Relaxed surfaces of SrI2 (Pbca)

Miller indices refer to the conventional cell with roughly a = 15.1 Å, b = 8.2 Å, c = 7.9 Å. A slab's termination, or an adsorbate's site, needn't be the most stable one. Unless it was free, the lattice is the bulk crystal's, which may come from another functional.

A (211) slab (48 I and 24 Sr atoms), relaxed in r2SCAN+rVV10:
72
Lattice="11.4321 0 0 -0.5413 18.967 0 0 0 28.7626" pbc="T T F"
I 1.225 0.923 7.714
I 7.995 17.882 8.089
I 9.568 4.032 8.187
I 10.793 8.368 8.255
I 4.058 13.233 8.366
I 3.933 4.661 8.573
I 9.621 13.864 8.684
I 3.729 17.181 9.162
Sr 6.56 15.368 9.399
Sr 0.628 5.683 9.571
Sr 3.686 1.464 9.651
Sr 10.212 1.074 9.82
I 6.619 8.594 9.752
Sr 9.304 10.727 9.83
Sr 1.358 14.962 9.786
Sr 6.939 5.235 9.939
Sr 4.131 10.644 10.438
I 6.918 1.982 10.559
I 1.003 11.704 10.569
I 2.376 7.872 11.334
I 6.779 12.46 11.263
I -0.31 17.35 11.298
I 1.325 3.001 11.361
I 9.548 5.739 11.887
I 6.686 16.632 12.392
I 2.763 14.577 12.743
I 5.189 4.955 12.795
I 4.039 0.418 12.857
I 9.822 9.853 12.979
I 9.819 1.359 13.316
I 4.082 10.709 13.745
I 9.751 13.84 13.747
Sr 0.973 11.971 13.916
Sr 6.63 2.243 13.995
Sr 9.41 17.083 14.186
Sr 3.567 7.343 14.332
Sr 7.324 11.624 14.431
Sr 1.481 1.884 14.577
Sr 9.918 6.996 14.847
Sr 4.261 16.724 14.768
I 1.139 5.127 15.016
I 6.809 8.258 15.018
I 1.071 17.608 15.446
I 1.069 9.114 15.783
I 6.852 18.549 15.905
I 8.128 4.39 16.02
I 5.702 14.012 15.967
I 4.205 2.335 16.371
I 1.343 13.228 16.875
I 8.515 11.095 17.428
I 9.566 15.966 17.401
I 11.2 1.617 17.465
I 4.112 6.507 17.499
I 9.888 7.263 18.193
I 3.973 16.985 18.203
Sr 6.759 8.323 18.325
Sr 3.952 13.732 18.823
Sr 1.587 8.24 18.932
Sr 0.679 17.893 18.943
Sr 9.533 4.005 18.976
I 4.272 10.373 19.011
Sr 7.205 17.503 19.111
Sr 10.263 13.284 19.191
Sr 4.33 3.599 19.364
I 7.162 1.786 19.6
I 1.27 5.103 20.079
I 6.958 14.306 20.19
I 6.832 5.734 20.396
I 0.098 10.599 20.508
I 1.323 14.935 20.575
I 2.896 1.085 20.673
I 9.666 18.044 21.049

A (100) slab (16 I and 8 Sr atoms), relaxed in r2SCAN+rVV10:
24
Lattice="7.89 0 0 0 8.2729 0 0 0 29.053" pbc="T T F"
I 1.086 5.168 7.625
I 5.031 7.241 7.625
Sr 6.205 4.725 9.217
Sr 2.26 7.685 9.217
I 7.885 1.88 10.107
I 3.94 2.257 10.107
I 4.059 6.013 11.462
I 0.114 6.397 11.462
Sr 5.736 0.472 12.378
Sr 1.791 3.664 12.378
I 2.644 0.848 13.76
I 6.589 3.289 13.76
I 2.644 4.984 15.293
I 6.589 7.425 15.293
Sr 5.736 4.608 16.675
Sr 1.791 7.801 16.675
I 4.059 1.876 17.591
I 0.114 2.26 17.591
I 7.885 6.016 18.946
I 3.94 6.393 18.946
Sr 6.205 0.588 19.836
Sr 2.26 3.548 19.836
I 1.086 1.032 21.428
I 5.031 3.104 21.428

A (110) slab (32 I and 16 Sr atoms), relaxed in r2SCAN+rVV10 with the first 20 atoms held:
48
Lattice="7.89 0 0 0 17.2565 0 0 0 29.0938" pbc="T T F"
Sr 6.138 12.048 12.087
I 5.27 8.901 12.335
I 4 14.687 12.32
I 0.055 14.847 12.613
I 4 5.089 12.85
I 0.055 5.249 13.143
I 1.325 11.034 13.129
Sr 2.193 7.888 13.377
I 2.62 1.097 13.844
Sr 5.697 16.929 14.134
Sr 2.193 13.617 14.96
I 5.27 12.193 15.25
Sr 5.697 5.403 15.717
I 6.565 2.256 15.965
I 7.835 8.042 15.951
I 3.89 8.202 16.243
I 7.835 15.7 16.481
I 2.62 4.389 16.759
I 3.89 15.86 16.773
Sr 1.752 1.243 17.007
I 5.343 8.247 8.059
I 7.13 15.89 8.129
I 0.047 3.913 8.58
Sr 5.811 1.473 8.745
I 3.953 4.17 8.892
I 4.439 12.752 9.069
I 0.303 11.656 9.303
I 2.851 0.354 9.515
Sr 3.118 9.936 9.522
Sr 1.725 14.564 9.768
I 1.348 7.451 10.241
Sr 6.124 6.119 10.354
Sr 1.854 3.052 11.217
I 6.715 1.615 11.784
I 1.175 11.676 17.309
Sr 6.036 10.238 17.877
Sr 1.766 7.171 18.74
I 6.542 5.839 18.853
Sr 6.165 15.982 19.326
Sr 4.772 3.355 19.572
I 5.039 12.936 19.578
I 7.587 1.634 19.791
I 3.451 0.538 20.025
I 3.937 9.12 20.202
Sr 2.079 11.818 20.348
I 7.843 9.377 20.514
I 2.547 5.043 21.035
I 0.76 14.657 20.964

A (210) slab (32 I and 16 Sr atoms), relaxed in r2SCAN+rVV10 with the first 20 atoms held:
48
Lattice="7.89 0 0 0 22.4301 0 0 0 24.8191" pbc="T T F"
Sr 1.752 0.628 10.544
Sr 2.193 11.843 10.544
Sr 2.193 5.909 10.9
Sr 1.752 17.124 10.9
I 4 3.091 11.308
I 5.27 10.589 11.279
I 7.835 14.306 11.308
I 6.565 21.804 11.279
I 0.055 3.337 11.534
I 3.89 14.552 11.534
I 7.835 6.888 13.286
I 4 18.103 13.286
I 3.89 7.134 13.511
I 1.325 10.851 13.54
I 0.055 18.349 13.511
I 2.62 22.066 13.54
Sr 5.697 4.316 13.919
Sr 6.138 15.531 13.919
Sr 6.138 9.597 14.275
Sr 5.697 20.812 14.275
I 7.864 0.597 7.673
I 3.971 11.812 7.673
I 3.89 1.126 7.871
I 0.055 12.341 7.871
I 1.12 4.841 7.963
I 2.825 16.056 7.963
Sr 6.252 9.594 8.466
Sr 5.583 20.809 8.466
Sr 6.225 3.352 8.74
Sr 5.611 14.567 8.74
I 5.099 6.539 9.142
I 6.736 17.754 9.142
I 1.31 8.818 9.639
I 2.635 20.033 9.639
I 6.58 1.407 15.18
I 5.255 12.622 15.18
I 2.791 3.686 15.677
I 1.154 14.901 15.677
Sr 1.666 6.872 16.079
Sr 2.28 18.088 16.079
Sr 1.638 0.631 16.353
Sr 2.307 11.846 16.353
I 6.77 5.384 16.856
I 4 9.099 16.948
I 5.065 16.599 16.856
I 7.835 20.314 16.948
I 0.026 9.628 17.146
I 3.919 20.843 17.146

A (101) slab (32 I and 16 Sr atoms), relaxed in r2SCAN+rVV10 with the first 20 atoms held:
48
Lattice="8.2729 0 0 0 17.0762 0 0 0 28.2605" pbc="T T F"
Sr 0.431 2.274 11.591
I 2.235 8.073 12.077
I 7.413 5.229 12.151
I 2.235 16.561 12.174
I 6.038 0.515 12.588
I 0.86 11.847 12.611
I 6.038 9.003 12.685
Sr 7.842 14.802 13.171
I 4.996 13.169 13.3
Sr 4.568 6.06 13.563
Sr 0.431 9.193 14.697
I 0.86 2.084 14.961
Sr 3.705 0.451 15.089
I 4.996 3.407 15.65
I 1.901 6.25 15.576
I 1.901 14.738 15.673
I 3.277 10.024 16.109
I 6.372 15.769 16.086
I 6.372 7.18 16.183
Sr 4.568 12.98 16.67
I 0.844 5.371 8.19
I 2.018 1.249 8.518
I 2.005 9.759 8.499
Sr 3.696 4.045 8.662
I 6.203 10.591 8.771
I 6.346 2.168 8.854
I 4.942 6.87 9.088
I 3.392 13.678 9.218
Sr 0.45 12.379 9.295
I 7.416 15.18 9.816
Sr 4.505 16.729 9.813
Sr 7.899 7.775 9.937
Sr 3.891 10.853 11.072
I 3.358 3.603 11.851
I 7.494 11.651 16.409
Sr 8.028 4.4 17.188
Sr 3.762 7.478 18.324
I 3.279 0.073 18.445
Sr 0.368 15.601 18.448
I 7.529 1.576 19.042
Sr 4.586 2.875 18.965
I 0.805 8.383 19.172
I 2.21 13.085 19.407
I 2.067 4.663 19.49
Sr 7.832 11.209 19.598
I 6.155 14.004 19.742
I 6.142 5.495 19.762
I 4.98 9.882 20.071

A (001) slab (32 I and 16 Sr atoms), relaxed in r2SCAN+rVV10 with the first 28 atoms held:
48
Lattice="8.2729 0 0 0 15.1441 0 0 0 32.4749" pbc="T T F"
Sr 0.431 9.224 12.072
Sr 4.568 13.493 12.072
Sr 0.431 1.651 12.513
Sr 4.568 5.921 12.513
I 3.277 10.613 12.94
I 7.413 12.104 12.94
I 6.038 0.553 14.21
I 1.901 7.019 14.21
I 6.372 8.125 14.32
I 2.235 14.591 14.32
I 0.86 3.04 15.59
I 4.996 4.532 15.59
Sr 3.705 9.224 16.017
Sr 7.842 13.493 16.017
Sr 3.705 1.651 16.458
Sr 7.842 5.921 16.458
I 0.86 10.613 16.885
I 4.996 12.104 16.885
I 6.372 0.553 18.155
I 2.235 7.019 18.155
I 6.038 8.125 18.265
I 1.901 14.591 18.265
I 3.277 3.04 19.535
I 7.413 4.532 19.535
Sr 0.431 9.224 19.962
Sr 4.568 13.493 19.962
Sr 0.431 1.651 20.403
Sr 4.568 5.921 20.403
I 0.986 2.892 8.078
I 5.122 4.68 8.078
Sr 3.864 1.945 9.09
Sr 8 5.627 9.09
I 6.456 0.307 10.162
I 2.319 7.265 10.162
I 6.3 8.218 10.169
I 2.163 14.498 10.169
I 3.346 2.989 12.078
I 7.483 4.583 12.078
I 3.346 10.561 20.397
I 7.483 12.156 20.397
I 6.3 0.646 22.306
I 2.163 6.926 22.306
I 6.456 7.879 22.313
I 2.319 14.838 22.313
Sr 3.864 9.517 23.385
Sr 8 13.2 23.385
I 0.986 10.464 24.397
I 5.122 12.252 24.397

A (111) slab (32 I and 16 Sr atoms), relaxed in r2SCAN+rVV10 with the first 20 atoms held:
48
Lattice="11.4321 0 0 5.4454 16.1847 0 0 0 26.3775" pbc="T T F"
I 15.15 15.095 11.248
Sr 4.278 1.931 11.399
I 3.837 11.073 11.729
I 1.038 2.953 11.803
I 3.638 6.745 11.932
Sr 6.377 13.324 12.008
I 6.83 4.015 12.119
I 9.477 12.08 12.193
Sr 12.717 13.114 12.565
I 10.599 6.326 13.043
I 11.183 15.902 13.335
Sr 9.065 9.114 13.813
I 12.305 10.148 14.185
I 9.506 2.027 14.259
Sr 3.973 8.904 14.37
I 6.711 15.483 14.445
I 3.866 3.09 14.575
I 6.513 11.154 14.649
Sr 12.058 4.112 14.978
I 6.631 7.133 15.129
I 4.855 8.077 7.468
Sr 14.776 10.602 8.635
I 6.403 12.081 8.693
I 3.529 4.113 8.821
I 11.945 8.739 8.839
I 9.434 4.878 8.981
I 12.247 12.763 9.121
I 6.66 1.197 9.234
Sr 9.456 10.942 9.21
Sr 6.08 5.995 9.64
Sr 12.405 5.787 10.256
I 8.106 15.495 10.303
I 7.723 8.639 10.839
Sr 9.218 2.138 10.885
Sr 7.119 3.904 15.493
I 14.059 13.589 15.538
Sr 3.932 0.256 16.122
I 13.675 6.733 16.074
Sr 10.257 0.048 16.738
I 9.676 4.845 17.143
Sr 12.326 11.286 17.168
I 9.534 9.464 17.257
I 6.902 1.165 17.396
I 9.837 13.488 17.538
I 1.375 1.929 17.557
I 3.946 10.146 17.685
Sr 7.006 11.626 17.742
I 5.494 14.151 18.91

A (011) slab (32 I and 16 Sr atoms), relaxed in r2SCAN+rVV10 with the first 14 atoms held:
48
Lattice="11.4321 0 0 0 15.1441 0 0 0 27.1287" pbc="T T F"
I 4.259 10.613 11.771
I 1.186 4.532 12.502
Sr 6.918 9.224 13.107
I 9.852 0.553 13.41
Sr 6.613 1.651 13.427
I 0.292 12.104 13.439
I 4.061 14.591 13.489
I 4.378 7.019 13.64
I 8.146 4.532 13.689
I 10.018 8.125 13.719
Sr 1.826 9.224 13.702
Sr 1.521 1.651 14.022
I 7.253 12.104 14.626
I 4.179 3.04 15.357
I 4.128 0.369 7.605
I 9.762 14.996 7.625
I 2.474 4.643 7.83
Sr 0.954 1.875 8.037
Sr 7.079 1.56 8.601
I 1.295 12.146 8.881
I 9.633 3.639 9.017
Sr 3.764 13.504 10.337
I 6.822 6.983 10.407
I 1.154 8.073 10.538
Sr 3.612 5.906 10.622
I 8.638 10.585 10.635
Sr 10.302 13.289 10.709
I 5.168 2.987 10.834
I 7.031 14.418 10.824
I 1.358 0.594 10.87
Sr 9.947 6.078 11.227
Sr 9.923 13.65 15.901
I 1.408 6.846 16.305
I 7.081 8.166 16.258
I 3.271 10.559 16.295
Sr 9.569 5.717 16.42
I 11.233 3.012 16.494
Sr 4.827 13.478 16.506
I 7.285 0.501 16.591
I 1.617 14.555 16.722
Sr 4.674 5.932 16.791
I 10.238 11.211 18.112
I 7.144 4.574 18.248
Sr 1.36 9.132 18.527
Sr 7.485 9.447 19.092
I 5.964 12.215 19.299
I 10.109 7.424 19.504
I 4.311 7.941 19.524

A (301) slab (48 I and 24 Sr atoms), relaxed in r2SCAN+rVV10 with the first 26 atoms held:
72
Lattice="8.2729 0 0 0 28.1002 0 0 0 28.3289" pbc="T T F"
I 7.413 20.932 11.952
I 3.277 3.846 12.124
I 1.901 10.475 12.606
Sr 4.568 22.412 12.654
I 1.901 24.433 12.665
I 0.86 16.805 12.822
Sr 7.842 7.989 12.892
Sr 0.431 13.465 13.31
I 7.413 4.649 13.38
I 6.372 25.121 13.538
Sr 3.705 27.143 13.548
I 6.372 10.979 13.596
I 4.996 17.609 14.078
I 0.86 0.522 14.251
I 2.235 7.152 14.732
Sr 7.842 19.089 14.78
I 2.235 21.11 14.791
I 3.277 13.482 14.948
Sr 4.568 4.666 15.019
Sr 3.705 10.142 15.436
I 4.996 1.326 15.507
I 6.038 7.656 15.723
I 6.038 21.798 15.664
Sr 0.431 23.819 15.675
I 7.413 14.285 16.204
I 3.277 25.3 16.377
I 7.07 27.464 7.747
I 2.157 3.157 8.148
I 1.85 17.233 8.2
I 6.43 12.33 8.269
I 0.682 23.114 8.355
Sr 4.641 1.064 8.835
I 6.052 17.851 8.907
I 6.413 3.847 8.983
Sr 7.776 15.172 9.108
Sr 0.354 20.092 9.162
Sr 3.734 5.621 9.549
I 4.878 24.09 9.861
I 0.963 7.085 10.107
Sr 7.724 25.432 10.318
I 2.19 13.786 10.388
I 2.142 27.784 10.478
I 3.162 20.169 10.738
I 5.208 8.274 10.823
Sr 4.635 11.562 10.84
Sr 0.4 2.457 11.13
Sr 3.685 17.022 11.127
I 6.101 0.465 11.622
I 5.958 14.484 11.739
I 1.822 3.647 16.59
I 1.964 17.666 16.707
Sr 7.821 1.109 17.202
Sr 4.537 15.674 17.198
Sr 0.498 6.569 17.489
I 1.071 9.857 17.506
I 7.298 26.062 17.591
I 6.326 4.344 17.941
I 6.278 18.447 17.851
Sr 3.587 20.799 18.011
I 5.099 11.046 18.222
I 0.741 22.141 18.468
Sr 7.871 12.51 18.78
Sr 3.639 2.959 19.221
Sr 4.491 26.139 19.167
I 2.276 14.284 19.346
I 1.916 0.28 19.422
Sr 0.505 17.067 19.494
I 4.818 23.117 19.974
I 5.986 0.898 20.129
I 2.293 5.801 20.06
I 6.294 14.974 20.181
I 2.933 18.768 20.582

A (310) slab (48 I and 24 Sr atoms), relaxed in r2SCAN+rVV10 with the first 38 atoms held:
72
Lattice="7.89 0 0 0 29.0743 0 0 0 30.4681" pbc="T T F"
I 2.62 5.849 12.009
I 5.27 23.226 11.995
I 4 1.911 12.521
Sr 2.193 18.56 12.522
I 0.055 2.196 12.695
I 2.62 10.156 12.891
Sr 5.697 4.759 12.972
Sr 1.752 13.309 13.187
I 6.565 7.912 13.268
I 4 15.872 13.464
I 0.055 16.157 13.638
Sr 6.138 28.582 13.636
I 6.565 12.219 14.15
I 1.325 23.917 14.164
Sr 1.752 7.554 14.677
I 7.835 19.979 14.675
I 3.89 20.264 14.849
I 1.325 28.224 15.045
Sr 6.138 22.827 15.126
Sr 2.193 2.303 15.342
I 5.27 25.98 15.423
I 7.835 4.866 15.619
I 3.89 5.151 15.793
Sr 5.697 17.576 15.791
I 5.27 1.213 16.304
I 2.62 12.911 16.318
I 4 8.973 16.83
Sr 2.193 25.622 16.832
I 0.055 9.258 17.004
I 2.62 17.218 17.2
Sr 5.697 11.821 17.281
Sr 1.752 20.371 17.496
I 6.565 14.974 17.577
I 4 22.934 17.774
Sr 6.138 6.57 17.946
I 0.055 23.219 17.947
I 1.325 1.905 18.473
I 6.565 19.282 18.459
I 2.873 27.925 7.768
I 3.976 23.726 8.189
I 0.039 24.28 8.287
I 6.777 0.636 8.889
Sr 5.642 26.649 8.893
Sr 6.227 21.712 9.42
I 1.143 16.889 9.862
Sr 1.706 0.204 10.41
I 7.859 12.691 10.38
I 3.889 13.261 10.479
I 5.108 18.825 10.689
I 1.295 21.117 10.677
Sr 6.224 15.63 10.896
Sr 2.152 24.267 10.915
I 7.797 26.715 11.485
Sr 5.572 10.705 11.604
I 3.846 27.05 11.681
I 7.791 27.154 18.787
Sr 1.627 14.425 18.864
I 3.852 27.49 18.983
Sr 6.097 0.864 19.553
Sr 2.279 9.5 19.572
I 5.24 4.014 19.792
I 1.163 6.306 19.779
I 7.834 11.869 19.989
I 3.914 12.439 20.088
Sr 5.651 24.926 20.058
I 5.088 8.241 20.606
Sr 2.282 3.419 21.048
I 2.832 24.495 21.579
Sr 1.697 27.556 21.575
I 3.984 0.85 22.181
I 0.031 1.405 22.28
I 6.818 26.279 22.7
